Relaxed crystal structures

Co3In2S2 (R-3m), relaxed in PBE:
{"group": "R-3m", "cell": {"a": 5.327, "c": 13.653}, "sites": [["Co", "9d", 0.5, 0, 0.5], ["In", "3a", 0, 0, 0], ["In", "3b", 0, 0, 0.5], ["S", "6c", 0, 0, 0.277]]}

Fe3Co3As2S (P-62m), relaxed in PBE:
{"group": "P-62m", "cell": {"a": 5.911, "c": 3.51}, "sites": [["Co", "3f", 0.2494, 0, 0], ["Fe", "3g", 0.6142, 0, 0.5], ["As", "2c", "1/3", "2/3", 0], ["S", "1b", 0, 0, 0.5]]}

Mn3Co3As2S (P-62m), relaxed in PBE:
{"group": "P-62m", "cell": {"a": 6.046, "c": 3.476}, "sites": [["Co", "3f", 0.2485, 0, 0], ["Mn", "3g", 0.6063, 0, 0.5], ["As", "2c", "1/3", "2/3", 0], ["S", "1b", 0, 0, 0.5]]}

Co2MnS4 (Imma), relaxed in PBE:
{"group": "Imma", "cell": {"a": 6.764, "b": 6.629, "c": 9.468}, "sites": [["Co", "4e", 0, 0.25, 0.8756], ["Mn", "4b", 0, 0, 0.5], ["Co", "4c", 0.25, 0.25, 0.25], ["S", "8h", 0, 0.4818, 0.253], ["S", "8i", 0.2567, 0.25, 0.009]]}

Mn2Co2As3S (Pm), relaxed in PBE:
{"group": "Pm", "cell": {"a": 5.382, "b": 3.373, "c": 5.932, "beta": 90.57}, "sites": [["Mn", "1a", 0.005, 0, 0.205], ["Mn", "1b", 0.4794, 0.5, 0.6915], ["Co", "1b", 0.9966, 0.5, 0.7881], ["Co", "1a", 0.4903, 0, 0.3089], ["S", "1a", 0.2031, 0, 0.5753], ["As", "1b", 0.3019, 0.5, 0.076], ["As", "1b", 0.7832, 0.5, 0.4133], ["As", "1a", 0.7091, 0, 0.9122]]}

Mn3Co3Ge2S (P-62m), relaxed in PBE:
{"group": "P-62m", "cell": {"a": 6.096, "c": 3.444}, "sites": [["Co", "3f", 0.2403, 0, 0], ["Mn", "3g", 0.5989, 0, 0.5], ["Ge", "2c", "1/3", "2/3", 0], ["S", "1b", 0, 0, 0.5]]}

Fe3Co4S (Im-3m), relaxed in PBE:
{"group": "Im-3m", "cell": {"a": 5.709}, "sites": [["S", "2a", 0, 0, 0], ["Fe", "6b", 0, 0.5, 0.5], ["Co", "8c", 0.25, 0.25, 0.25]]}

Co6Fe3S8 (R-3m), relaxed in PBE:
{"group": "R-3m", "cell": {"a": 6.951, "c": 16.885}, "sites": [["Fe", "3b", 0, 0, 0.5], ["Fe", "6c", 0, 0, 0.1281], ["Co", "18h", 0.8335, 0.1665, 0.0425], ["S", "6c", 0, 0, 0.2551], ["S", "18h", 0.1765, 0.8235, 0.0881]]}
